Relaxed structures from a DFT study of these cases:
- (cyclopentadienyl)tris(dimethylamido)hafnium adsorbed on a full inhibitor layer of methanesulfonic acid (bound by MeSO3H → CH3SO3* + ½ H2; 6.1 per nm²) on bare W(110)
- the reaction HfCp(NMe2)3 → C11H22HfN3* + H* (by C-H scission; HfCp(NMe2)3 = (cyclopentadienyl)tris(dimethylamido)hafnium) at a full inhibitor layer of methanesulfonic acid (bound by MeSO3H → CH3SO3* + ½ H2; 6.1 per nm²) on bare W(110)
- the reaction HfCp(NMe2)3 → Hf(C5H5)(NMe2)2* + NMe2* (HfCp(NMe2)3 = (cyclopentadienyl)tris(dimethylamido)hafnium) at a full inhibitor layer of methanesulfonic acid (bound by MeSO3H → CH3SO3* + ½ H2; 6.1 per nm²) on bare W(110)
- the reaction [CH3O3S]* + HfCp(NMe2)3 → NMe2* + [CH3O3S]Hf(C5H5)(NMe2)2* (HfCp(NMe2)3 = (cyclopentadienyl)tris(dimethylamido)hafnium) at a full inhibitor layer of methanesulfonic acid (bound by MeSO3H → CH3SO3* + ½ H2; 6.1 per nm²) on bare W(110)
- (cyclopentadienyl)tris(dimethylamido)hafnium adsorbed on a full inhibitor layer of methanesulfonic acid (bound by MeSO3H → CH3SO3* + ½ H2; 6.1 per nm²), less one molecule per cell, on bare W(110)
- the reaction HfCp(NMe2)3 → C11H22HfN3* + H* (by C-H scission; HfCp(NMe2)3 = (cyclopentadienyl)tris(dimethylamido)hafnium) at a full inhibitor layer of methanesulfonic acid (bound by MeSO3H → CH3SO3* + ½ H2; 6.1 per nm²), less one molecule per cell, on bare W(110)
- the reaction [CH3O3S]* + HfCp(NMe2)3 → NMe2* + [CH3O3S]Hf(C5H5)(NMe2)2* (HfCp(NMe2)3 = (cyclopentadienyl)tris(dimethylamido)hafnium) at a full inhibitor layer of methanesulfonic acid (bound by MeSO3H → CH3SO3* + ½ H2; 6.1 per nm²), less one molecule per cell, on bare W(110)
- the reaction HfCp(NMe2)3 → Hf(C5H5)(NMe2)2* + NMe2* (HfCp(NMe2)3 = (cyclopentadienyl)tris(dimethylamido)hafnium) at a full inhibitor layer of methanesulfonic acid (bound by MeSO3H → CH3SO3* + ½ H2; 6.1 per nm²), less one molecule per cell, on bare W(110)

They can include metastable forms and reference structures, such as a clean host or a free molecule. Learned potentials proposed many of the starting structures, and made any amorphous part.

A slab (C19H47HfN3O24S8W84), relaxed in r2SCAN+rVV10 with the first 42 atoms held:
186
Lattice="12.9382 0 0 -5.9863 11.47 0 0 0 32.5" pbc="T T F"
W 3.862 0.273 6
W 11.586 0.819 6
W 6.373 1.365 6
W 1.159 1.912 6
W 8.883 2.458 6
W 3.669 3.004 6
W -1.545 3.55 6
W 6.179 4.096 6
W 0.965 4.643 6
W 8.69 5.189 6
W 3.476 5.735 6
W -1.738 6.281 6
W 5.986 6.827 6
W 0.772 7.374 6
W 8.497 7.92 6
W 3.283 8.466 6
W -1.931 9.012 6
W 5.793 9.558 6
W 0.579 10.104 6
W -4.635 10.651 6
W 3.09 11.197 6
W 0 0 8.235
W 7.724 0.546 8.235
W 2.51 1.092 8.235
W 10.235 1.639 8.235
W 5.021 2.185 8.235
W -0.193 2.731 8.235
W 7.531 3.277 8.235
W 2.317 3.823 8.235
W 10.042 4.37 8.235
W 4.828 4.916 8.235
W -0.386 5.462 8.235
W 7.338 6.008 8.235
W 2.124 6.554 8.235
W -3.09 7.101 8.235
W 4.635 7.647 8.235
W -0.579 8.193 8.235
W 7.145 8.739 8.235
W 1.931 9.285 8.235
W -3.283 9.832 8.235
W 4.441 10.378 8.235
W -0.772 10.924 8.235
W 1.158 1.923 10.448
W 3.676 3.015 10.446
W -4.657 10.634 10.438
W 3.851 0.272 10.456
W 11.57 0.794 10.458
W 6.369 1.368 10.472
W 8.888 2.452 10.483
W -1.538 3.554 10.474
W 6.188 4.092 10.458
W 0.975 4.664 10.469
W 8.712 5.195 10.47
W 3.478 5.74 10.464
W -1.721 6.294 10.486
W 5.994 6.83 10.47
W 0.77 7.387 10.496
W 8.506 7.917 10.477
W 3.278 8.478 10.483
W -1.926 9.003 10.482
W 5.773 9.545 10.456
W 0.573 10.095 10.485
W 3.09 11.193 10.486
W 12.915 0.009 12.573
W 7.675 0.563 12.642
W 2.455 1.079 12.555
W -0.201 2.698 12.561
W 7.563 3.29 12.641
W 4.834 4.884 12.619
W 7.341 6.013 12.641
W 2.174 6.584 12.646
W 7.147 8.761 12.647
W -3.303 9.892 12.648
W -0.826 10.89 12.644
W 10.215 1.636 12.698
W 5.047 2.19 12.671
W 2.3 3.825 12.673
W 10.096 4.427 12.665
W -0.331 5.426 12.69
W -3.12 7.13 12.695
W 4.689 7.631 12.664
W 1.936 9.3 12.724
W 4.453 10.38 12.738
W -0.584 8.181 12.782
H 3.291 2.38 13.581
O 7.36 0.684 14.774
O 7.838 3.257 14.836
O 4.885 4.917 14.815
O 7.075 6.02 14.84
O 2.177 6.441 14.827
O 4.983 7.353 14.84
O 7.352 8.76 14.82
O -3.403 9.845 14.831
O -0.789 11.039 14.789
O 9.948 1.893 14.872
O 5.281 2.005 14.879
O 2.179 3.993 14.851
O 10.028 4.332 14.911
O 0.051 5.22 14.94
O -3.493 7.409 14.886
O -0.642 8.116 14.923
O 2.056 9.517 14.866
O 4.387 10.162 14.878
H 0.37 2.114 15.096
S 5.963 0.743 15.247
H 2.143 0.899 15.239
S 5.655 6.099 15.242
S 9.245 3.135 15.272
S 1.487 5.225 15.296
S -4.173 8.667 15.267
S 3.181 9.952 15.744
C 0.265 2.145 16.187
C 2.358 1.142 16.287
H 3.144 1.896 16.33
H 3.292 7.682 16.345
S -0.627 8.2 16.418
H -0.645 2.569 16.599
H -2.485 6.709 16.623
O 2.914 11.071 16.607
H -0.95 5.864 16.713
H 2.7 0.231 16.78
C 3.509 8.613 16.848
O -1.375 9.336 16.923
C 6.014 0.665 16.987
N 1.16 1.662 16.951
C 9.161 3.032 17.026
C 1.654 5.211 17.033
C 5.675 6.055 16.994
C -1.481 6.754 17.027
O 0.713 8.096 16.956
C -4.268 8.723 17.011
H 4.553 8.69 17.141
H 6.009 10.252 17.068
H 11.798 0.515 17.188
H 2.714 5.087 17.242
H 0.582 11.237 17.25
H 4.987 0.615 17.34
H 8.816 2.024 17.257
H 6.125 5.109 17.292
H 8.17 7.816 17.344
H -4.833 9.619 17.282
H 6.483 1.575 17.35
H 10.159 3.192 17.427
H 8.472 3.792 17.386
H 1.122 4.351 17.427
H 4.657 6.094 17.372
H 1.285 6.161 17.42
H 6.241 6.912 17.352
H -3.251 8.795 17.391
H 2.843 8.759 17.692
C 5.918 11.083 17.785
H -1.482 6.857 18.113
H 4.965 10.942 18.317
H -0.81 3.785 18.403
O 5.238 3.239 18.486
N 7.041 11.125 18.708
O 2.968 2.45 18.791
H -2.858 11.155 18.798
H 6.749 9.052 19.037
Hf 1.118 1.385 19.281
C -0.522 3.298 19.324
S 4.046 3.373 19.293
H 10.954 1.618 19.503
O 3.544 4.722 19.455
C 6.893 9.987 19.603
C 11.785 2.174 19.911
C -2.797 10.986 19.88
H 1.231 4.517 19.982
H -2.96 9.909 20.034
C 0.533 3.715 20.171
H 7.76 9.865 20.249
H 6.001 10.088 20.244
H -1.76 11.206 20.174
N 2.225 0.321 20.61
H 4.838 1.763 20.83
C 4.454 2.777 20.913
C -0.471 1.88 21.113
C 0.567 2.837 21.272
H 5.216 3.443 21.312
H 3.563 2.796 21.536
H 12.241 1.062 21.781
C 2.304 0.062 22.023
H 1.267 2.881 22.091
H -3.869 10.47 22.249
H 3.302 0.296 22.425
H 1.571 0.651 22.574

A slab (C8H24O24S8W84), relaxed in r2SCAN+rVV10 with the first 42 atoms held:
148
Lattice="12.9382 0 0 -5.9863 11.47 0 0 0 25" pbc="T T F"
W 3.862 0.273 6
W 11.586 0.819 6
W 6.373 1.365 6
W 1.159 1.912 6
W 8.883 2.458 6
W 3.669 3.004 6
W -1.545 3.55 6
W 6.179 4.096 6
W 0.965 4.643 6
W 8.69 5.189 6
W 3.476 5.735 6
W -1.738 6.281 6
W 5.986 6.827 6
W 0.772 7.374 6
W 8.497 7.92 6
W 3.283 8.466 6
W -1.931 9.012 6
W 5.793 9.558 6
W 0.579 10.104 6
W -4.635 10.651 6
W 3.09 11.197 6
W 0 0 8.235
W 7.724 0.546 8.235
W 2.51 1.092 8.235
W 10.235 1.639 8.235
W 5.021 2.185 8.235
W -0.193 2.731 8.235
W 7.531 3.277 8.235
W 2.317 3.823 8.235
W 10.042 4.37 8.235
W 4.828 4.916 8.235
W -0.386 5.462 8.235
W 7.338 6.008 8.235
W 2.124 6.554 8.235
W -3.09 7.101 8.235
W 4.635 7.647 8.235
W -0.579 8.193 8.235
W 7.145 8.739 8.235
W 1.931 9.285 8.235
W -3.283 9.832 8.235
W 4.441 10.378 8.235
W -0.772 10.924 8.235
W 3.677 3.013 10.429
W -4.655 10.642 10.442
W 3.851 0.276 10.454
W 11.573 0.799 10.462
W 6.371 1.362 10.471
W 1.158 1.927 10.452
W 8.889 2.449 10.485
W -1.538 3.552 10.479
W 6.184 4.088 10.454
W 0.972 4.664 10.466
W 8.711 5.192 10.466
W 3.476 5.738 10.465
W -1.726 6.297 10.485
W 5.991 6.828 10.468
W 0.77 7.382 10.498
W 8.504 7.921 10.475
W 3.276 8.474 10.484
W -1.927 9.005 10.477
W 5.774 9.547 10.454
W 0.574 10.088 10.484
W 3.092 11.192 10.487
W 12.913 0.013 12.578
W 2.48 1.104 12.559
W -0.202 2.705 12.574
W 7.554 3.285 12.639
W 2.315 3.794 12.64
W 4.82 4.852 12.628
W 7.334 6.009 12.63
W 7.148 8.769 12.642
W -3.305 9.894 12.641
W -0.825 10.887 12.641
W 7.671 0.563 12.653
W 10.212 1.643 12.709
W 5.014 2.182 12.659
W 10.084 4.428 12.669
W -0.335 5.425 12.688
W 2.176 6.566 12.67
W -3.13 7.138 12.69
W 4.683 7.621 12.658
W 1.933 9.28 12.731
W 4.455 10.384 12.732
W -0.581 8.178 12.801
O 7.301 0.708 14.763
O 9.912 1.903 14.845
O 5.183 1.983 14.8
O 7.809 3.264 14.808
O 2.154 3.858 14.775
O 4.905 4.927 14.804
O 7.08 6.039 14.783
O 2.186 6.304 14.847
O 4.979 7.358 14.794
O 7.353 8.778 14.807
O 2.066 9.518 14.847
O -3.411 9.883 14.811
O 4.391 10.182 14.848
O -0.807 11.021 14.757
O 9.991 4.335 14.883
O 0.047 5.131 14.875
O -3.49 7.446 14.878
O -0.642 8.053 14.863
S 5.897 0.753 15.239
S 5.667 6.116 15.233
S 9.211 3.14 15.274
S 1.477 5.08 15.284
S -4.171 8.703 15.26
S 3.187 9.983 15.728
H 3.367 7.722 16.358
S -0.592 8.106 16.378
H -1.034 5.781 16.604
H -2.519 6.723 16.632
O 2.904 11.117 16.555
C 3.538 8.671 16.848
O 0.758 7.934 16.857
O -1.287 9.267 16.88
C 5.898 0.728 16.965
C 9.126 3.037 17.018
C 1.572 4.954 17.017
C 5.729 6.135 16.962
C -1.492 6.691 16.972
C -4.256 8.784 17.007
H 8.787 2.026 17.243
H 4.572 8.798 17.159
H -4.915 9.617 17.246
H 4.858 0.708 17.287
H 6.339 1.663 17.32
H 0.968 4.098 17.312
H 2.612 4.763 17.297
H 6.231 5.223 17.299
H 6.25 7.041 17.261
H 0.461 11.311 17.272
H 10.127 3.2 17.412
H 8.412 3.773 17.384
H 1.218 5.891 17.441
H 4.722 6.104 17.375
H 8.279 7.841 17.372
H -3.245 8.965 17.37
H 2.852 8.801 17.679
H -1.426 6.758 18.057
O 3.801 2.44 18.374
O 6.022 3.475 18.431
O 4.03 4.799 18.948
S 4.646 3.469 18.964
C 4.819 3.049 20.685
H 5.289 2.07 20.756
H 3.827 3.026 21.131
H 5.436 3.804 21.169
